Relaxed structures from a DFT study of these cases:
- Sb in place of one Si atom in the top plane of the Si-terminated TaSi2(10-12) surface
- Sb in place of one Si atom 0.4 Å below the Si-terminated TaSi2(10-12) surface
- Sb in place of one Si atom 1.9 Å below the Si-terminated TaSi2(10-12) surface
- Sb in place of one Si atom 4.2 Å below the Si-terminated TaSi2(10-12) surface

They can include metastable forms, forms that only their symmetry keeps from distorting, and reference structures, such as a clean host or a free molecule. Many lattices were held, and may come from another functional. Learned potentials proposed many of the starting structures, and made any amorphous part.

A slab (1 Sb, 51 Si and 24 Ta atoms), relaxed in rev-vdW-DF2 with the first 24 atoms held:
76
Lattice="9.6002 0 0 0 10.607 0 0 0 23.9" pbc="T T F"
Si 1.147 6.573 5.538
Si 5.947 6.573 5.538
Si 3.547 10.157 5.5
Si 8.347 10.157 5.5
Si 2.4 2.47 5.988
Si 7.2 2.47 5.988
Si 3.654 5.536 6.361
Si 8.454 5.536 6.361
Ta 1.2 9.047 6.38
Ta 6 9.047 6.38
Ta 0 1.433 6.81
Ta 4.8 1.433 6.81
Ta 1.2 4.425 7.24
Ta 6 4.425 7.24
Si 3.654 7.937 7.259
Si 8.454 7.937 7.259
Si 2.4 0.395 7.632
Si 7.2 0.395 7.632
Si 3.547 3.315 8.12
Si 8.347 3.315 8.12
Si 1.147 6.899 8.082
Si 5.947 6.899 8.082
Si 0 9.819 8.569
Si 4.8 9.819 8.569
Si 1.25 2.267 8.936
Si 6.052 2.264 8.93
Ta 3.586 5.785 8.981
Ta 8.389 5.784 8.976
Ta 2.388 8.769 9.411
Ta 7.189 8.768 9.411
Ta 3.594 1.163 9.828
Ta 8.393 1.163 9.831
Si 1.24 4.67 9.833
Si 6.043 4.668 9.827
Si 4.789 7.748 10.214
Si 9.59 7.751 10.216
Si 1.133 0.059 10.72
Si 5.936 0.053 10.719
Si 8.351 3.65 10.702
Si 3.547 3.651 10.699
Si 7.184 6.569 11.147
Si 2.375 6.565 11.158
Si 3.648 9.638 11.545
Si 8.447 9.639 11.549
Ta 1.209 2.545 11.574
Ta 6.005 2.537 11.553
Ta 0.004 5.554 11.997
Ta 4.804 5.567 11.972
Si 3.674 1.434 12.424
Si 8.456 1.442 12.43
Ta 1.177 8.522 12.407
Ta 5.978 8.517 12.403
Si 2.401 4.519 12.813
Si 7.17 4.509 12.788
Si 3.533 7.422 13.271
Si 8.326 7.418 13.268
Si 1.162 0.34 13.357
Si 5.958 0.348 13.354
Si 4.792 3.271 13.808
Si 9.575 3.273 13.811
Ta 3.562 9.879 14.12
Ta 8.362 9.87 14.124
Si 1.192 6.425 14.289
Si 6.004 6.434 14.29
Ta 2.398 2.27 14.483
Ta 7.183 2.295 14.486
Ta 3.642 5.272 14.925
Ta 8.378 5.264 14.908
Si 1.207 8.89 15.059
Si 6.006 8.919 15.055
Si 0.044 1.238 15.337
Si 4.852 1.259 15.35
Si 5.985 4.355 15.708
Si 3.918 7.706 15.67
Si 8.69 7.692 15.666
Sb 1.229 4.324 16.143

A slab (1 Sb, 51 Si and 24 Ta atoms), relaxed in rev-vdW-DF2 with the first 24 atoms held:
76
Lattice="9.6002 0 0 0 10.607 0 0 0 23.9" pbc="T T F"
Si 1.147 6.573 5.538
Si 5.947 6.573 5.538
Si 3.547 10.157 5.5
Si 8.347 10.157 5.5
Si 2.4 2.47 5.988
Si 7.2 2.47 5.988
Si 3.654 5.536 6.361
Si 8.454 5.536 6.361
Ta 1.2 9.047 6.38
Ta 6 9.047 6.38
Ta 0 1.433 6.81
Ta 4.8 1.433 6.81
Ta 1.2 4.425 7.24
Ta 6 4.425 7.24
Si 3.654 7.937 7.259
Si 8.454 7.937 7.259
Si 2.4 0.395 7.632
Si 7.2 0.395 7.632
Si 3.547 3.315 8.12
Si 8.347 3.315 8.12
Si 1.147 6.899 8.082
Si 5.947 6.899 8.082
Si 0 9.819 8.569
Si 4.8 9.819 8.569
Si 1.25 2.263 8.938
Si 6.055 2.265 8.931
Ta 3.586 5.785 8.976
Ta 8.391 5.785 8.978
Ta 2.388 8.77 9.409
Ta 7.185 8.771 9.408
Ta 3.592 1.163 9.826
Ta 8.396 1.162 9.839
Si 1.243 4.668 9.829
Si 6.044 4.671 9.827
Si 9.588 7.75 10.215
Si 4.784 7.752 10.21
Si 1.139 0.054 10.726
Si 5.928 0.055 10.72
Si 8.352 3.649 10.702
Si 3.549 3.652 10.693
Si 2.379 6.574 11.149
Si 7.178 6.572 11.146
Si 8.441 9.63 11.541
Ta 1.211 2.535 11.574
Ta 6.005 2.542 11.555
Si 3.639 9.639 11.551
Ta 0.003 5.571 11.962
Ta 4.799 5.573 11.964
Si 3.667 1.432 12.425
Ta 1.166 8.521 12.412
Ta 5.972 8.519 12.401
Si 8.454 1.415 12.452
Si 2.378 4.532 12.78
Si 7.175 4.524 12.784
Si 3.52 7.417 13.275
Si 8.316 7.398 13.274
Si 1.142 0.366 13.385
Si 5.968 0.356 13.353
Si 4.785 3.289 13.8
Si 9.592 3.283 13.811
Ta 8.348 9.837 14.104
Ta 3.561 9.877 14.127
Si 1.176 6.423 14.29
Si 5.973 6.432 14.3
Ta 2.413 2.326 14.47
Ta 7.162 2.338 14.48
Ta 8.388 5.245 14.924
Ta 3.588 5.265 14.914
Si 5.994 8.911 15.049
Si 1.198 8.862 15.054
Si 4.858 1.274 15.343
Si 1.181 4.379 15.703
Si 5.956 4.367 15.705
Si 3.891 7.688 15.68
Si 8.679 7.668 15.675
Sb 0.001 1.227 15.804

A slab (1 Sb, 51 Si and 24 Ta atoms), relaxed in rev-vdW-DF2 with the first 24 atoms held:
76
Lattice="9.6002 0 0 0 10.607 0 0 0 23.9" pbc="T T F"
Si 1.147 6.573 5.538
Si 5.947 6.573 5.538
Si 3.547 10.157 5.5
Si 8.347 10.157 5.5
Si 2.4 2.47 5.988
Si 7.2 2.47 5.988
Si 3.654 5.536 6.361
Si 8.454 5.536 6.361
Ta 1.2 9.047 6.38
Ta 6 9.047 6.38
Ta 0 1.433 6.81
Ta 4.8 1.433 6.81
Ta 1.2 4.425 7.24
Ta 6 4.425 7.24
Si 3.654 7.937 7.259
Si 8.454 7.937 7.259
Si 2.4 0.395 7.632
Si 7.2 0.395 7.632
Si 3.547 3.315 8.12
Si 8.347 3.315 8.12
Si 1.147 6.899 8.082
Si 5.947 6.899 8.082
Si 0 9.819 8.569
Si 4.8 9.819 8.569
Si 1.253 2.269 8.928
Si 6.053 2.265 8.936
Ta 3.591 5.786 8.979
Ta 8.392 5.785 8.982
Ta 2.388 8.77 9.409
Ta 7.187 8.772 9.408
Ta 3.589 1.162 9.832
Ta 8.393 1.16 9.829
Si 1.243 4.673 9.831
Si 6.049 4.674 9.833
Si 4.788 7.753 10.21
Si 9.595 7.751 10.213
Si 1.131 0.051 10.709
Si 5.927 0.053 10.721
Si 3.561 3.652 10.695
Si 8.352 3.652 10.716
Si 2.376 6.576 11.15
Si 7.186 6.575 11.155
Ta 1.225 2.53 11.54
Si 3.643 9.636 11.549
Ta 6.012 2.542 11.572
Si 8.44 9.608 11.551
Ta 0 5.587 11.971
Ta 4.803 5.582 11.967
Si 3.671 1.437 12.435
Si 8.396 1.356 12.407
Ta 1.172 8.519 12.421
Ta 5.964 8.513 12.404
Si 2.427 4.536 12.774
Si 7.137 4.555 12.824
Si 1.171 0.366 13.303
Si 3.508 7.419 13.278
Si 8.311 7.424 13.307
Si 5.923 0.333 13.357
Si 4.791 3.273 13.829
Sb 0.007 3.259 13.961
Ta 3.559 9.872 14.128
Ta 8.367 9.893 14.133
Si 1.167 6.438 14.297
Si 5.964 6.458 14.321
Ta 2.467 2.253 14.544
Ta 7.11 2.256 14.497
Ta 3.598 5.264 14.937
Ta 8.347 5.357 14.997
Si 5.994 8.927 15.052
Si 1.195 8.952 15.073
Si 4.856 1.259 15.385
Si 0.316 0.914 15.522
Si 5.963 4.364 15.722
Si 3.893 7.694 15.676
Si 8.736 7.745 15.716
Si 1.269 4.561 15.932

A slab (1 Sb, 51 Si and 24 Ta atoms), relaxed in rev-vdW-DF2 with the first 24 atoms held:
76
Lattice="9.6002 0 0 0 10.607 0 0 0 23.9" pbc="T T F"
Si 1.147 6.573 5.538
Si 5.947 6.573 5.538
Si 3.547 10.157 5.5
Si 8.347 10.157 5.5
Si 2.4 2.47 5.988
Si 7.2 2.47 5.988
Si 3.654 5.536 6.361
Si 8.454 5.536 6.361
Ta 1.2 9.047 6.38
Ta 6 9.047 6.38
Ta 0 1.433 6.81
Ta 4.8 1.433 6.81
Ta 1.2 4.425 7.24
Ta 6 4.425 7.24
Si 3.654 7.937 7.259
Si 8.454 7.937 7.259
Si 2.4 0.395 7.632
Si 7.2 0.395 7.632
Si 3.547 3.315 8.12
Si 8.347 3.315 8.12
Si 1.147 6.899 8.082
Si 5.947 6.899 8.082
Si 0 9.819 8.569
Si 4.8 9.819 8.569
Si 1.249 2.268 8.937
Si 6.047 2.264 8.929
Ta 3.602 5.785 8.975
Ta 8.392 5.784 8.977
Ta 2.395 8.771 9.416
Ta 7.19 8.775 9.414
Ta 3.593 1.165 9.83
Ta 8.387 1.151 9.838
Si 1.253 4.68 9.816
Si 6.045 4.667 9.827
Si 4.788 7.754 10.216
Si 9.59 7.756 10.222
Si 5.93 0.049 10.729
Si 1.136 0.064 10.665
Si 8.39 3.622 10.708
Si 3.533 3.659 10.697
Si 7.173 6.565 11.15
Si 2.391 6.569 11.16
Ta 1.216 2.525 11.544
Ta 5.997 2.536 11.544
Si 3.655 9.649 11.569
Si 8.44 9.667 11.572
Ta 9.591 5.593 11.919
Ta 4.799 5.553 11.978
Si 3.663 1.431 12.435
Ta 1.194 8.534 12.422
Ta 5.992 8.51 12.4
Si 8.446 1.475 12.477
Si 2.299 4.489 12.822
Si 7.265 4.46 12.758
Si 1.085 0.462 13.149
Si 3.557 7.441 13.269
Si 8.343 7.411 13.265
Si 6.004 0.331 13.397
Si 4.769 3.301 13.772
Si 1.176 6.314 14.158
Ta 8.43 9.833 14.155
Ta 3.522 9.904 14.177
Si 6.065 6.429 14.263
Ta 2.388 2.325 14.521
Ta 7.133 2.378 14.493
Ta 8.454 5.123 14.897
Ta 3.642 5.308 14.904
Si 6.003 8.882 15.048
Si 1.231 8.602 15.09
Si 4.829 1.356 15.321
Si 0.991 0.365 15.464
Si 5.945 4.424 15.701
Si 8.642 7.568 15.694
Si 3.789 7.737 15.704
Si 1.388 4.592 15.87
Sb 9.357 2.616 16.361

A slab (1 Sb, 51 Si and 24 Ta atoms), relaxed in rev-vdW-DF2 with the first 24 atoms held:
76
Lattice="9.6002 0 0 0 10.607 0 0 0 23.9" pbc="T T F"
Si 1.147 6.573 5.538
Si 5.947 6.573 5.538
Si 3.547 10.157 5.5
Si 8.347 10.157 5.5
Si 2.4 2.47 5.988
Si 7.2 2.47 5.988
Si 3.654 5.536 6.361
Si 8.454 5.536 6.361
Ta 1.2 9.047 6.38
Ta 6 9.047 6.38
Ta 0 1.433 6.81
Ta 4.8 1.433 6.81
Ta 1.2 4.425 7.24
Ta 6 4.425 7.24
Si 3.654 7.937 7.259
Si 8.454 7.937 7.259
Si 2.4 0.395 7.632
Si 7.2 0.395 7.632
Si 3.547 3.315 8.12
Si 8.347 3.315 8.12
Si 1.147 6.899 8.082
Si 5.947 6.899 8.082
Si 0 9.819 8.569
Si 4.8 9.819 8.569
Si 1.257 2.276 8.935
Si 6.058 2.273 8.935
Ta 3.589 5.784 8.981
Ta 8.381 5.787 8.982
Ta 2.393 8.764 9.42
Ta 7.165 8.752 9.367
Ta 3.599 1.17 9.833
Ta 8.401 1.199 9.824
Si 1.246 4.674 9.84
Si 6.039 4.673 9.837
Si 0.065 7.669 10.193
Si 4.794 7.746 10.223
Si 1.23 0.1 10.706
Si 5.873 0.061 10.71
Si 3.553 3.652 10.709
Si 8.349 3.68 10.705
Si 2.402 6.551 11.175
Si 7.178 6.561 11.179
Ta 6.011 2.542 11.57
Ta 1.207 2.552 11.578
Si 3.644 9.631 11.566
Sb 8.422 9.639 11.616
Ta 0.007 5.58 11.999
Ta 4.811 5.558 11.992
Ta 1.228 8.501 12.441
Si 3.673 1.436 12.456
Si 8.472 1.6 12.465
Ta 5.923 8.494 12.457
Si 2.384 4.52 12.814
Si 7.186 4.524 12.827
Si 3.526 7.393 13.315
Si 1.174 0.355 13.402
Si 5.962 0.354 13.405
Si 8.296 7.368 13.398
Si 4.805 3.277 13.826
Si 0.019 3.301 13.869
Ta 3.571 9.865 14.138
Si 1.185 6.426 14.341
Ta 8.378 9.879 14.305
Si 5.976 6.42 14.352
Ta 2.403 2.314 14.52
Ta 7.191 2.312 14.537
Ta 3.599 5.246 14.952
Ta 8.4 5.247 14.981
Si 1.225 8.89 15.086
Si 5.975 8.915 15.105
Si 0.075 1.281 15.401
Si 4.846 1.276 15.38
Si 5.964 4.344 15.749
Si 3.876 7.68 15.718
Si 1.19 4.362 15.764
Si 8.71 7.665 15.783
